Relaxed structures: F-43m InSb(110) on R3m BaTiO3(11-20)

3 cells of InSb(110) on 4 of BaTiO3(11-20), with [1-1-2] along [1-10-1]; the film is strained by +0.3% and +0.0% in the plane and +0.0% along its normal. The learned potential PET-MAD placed the film on the substrate, for up to three pairs of terminations. DFT then relaxed up to 6 Å on each side of the interface, with the rest of the substrate held and the rest of the film rigid, and the same atoms of each slab alone.

The strained slab of F-43m InSb(110) alone (30 In and 30 Sb atoms), relaxed in r2SCAN+rVV10:
60
Lattice="8.0031 0 0 0.0307 11.3289 0 0 0 34.56" pbc="T T F"
Sb 2.086 1.441 6.65
Sb 4.764 5.217 6.65
Sb 7.442 8.995 6.649
In 4.528 2.546 7.473
In 7.206 6.323 7.473
In 1.882 10.098 7.473
In 0.962 2.239 9.145
In 3.64 6.015 9.145
In 6.318 9.792 9.144
Sb 6.295 1.295 9.239
Sb 0.969 5.07 9.238
Sb 3.648 8.846 9.239
Sb 2.255 1.322 11.511
In 4.921 2.267 11.511
Sb 4.932 5.098 11.511
In 7.599 6.043 11.511
Sb 7.61 8.874 11.511
In 2.274 9.819 11.511
Sb 6.256 1.322 13.818
In 0.92 2.267 13.819
Sb 0.931 5.098 13.818
In 3.598 6.043 13.819
Sb 3.609 8.874 13.818
In 6.276 9.819 13.819
Sb 2.255 1.322 16.126
In 4.921 2.267 16.126
Sb 4.932 5.098 16.126
In 7.599 6.043 16.126
Sb 7.61 8.874 16.126
In 2.274 9.819 16.126
Sb 6.256 1.322 18.433
In 0.92 2.267 18.433
Sb 0.931 5.098 18.433
In 3.598 6.043 18.433
Sb 3.609 8.874 18.433
In 6.276 9.819 18.433
Sb 2.255 1.322 20.74
In 4.921 2.267 20.741
Sb 4.932 5.098 20.74
In 7.599 6.043 20.741
Sb 7.61 8.874 20.74
In 2.274 9.819 20.741
Sb 6.256 1.322 23.047
In 0.92 2.267 23.048
Sb 0.931 5.098 23.047
In 3.598 6.043 23.048
Sb 3.609 8.874 23.047
In 6.276 9.819 23.048
Sb 2.294 1.3 25.324
Sb 4.972 5.076 25.324
Sb 7.65 8.852 25.324
In 4.965 2.241 25.41
In 7.643 6.018 25.41
In 2.318 9.794 25.41
In 0.537 2.556 27.096
In 3.215 6.332 27.096
In 5.893 10.108 27.096
Sb 6.091 1.454 27.911
Sb 0.766 5.23 27.911
Sb 3.443 9.007 27.911
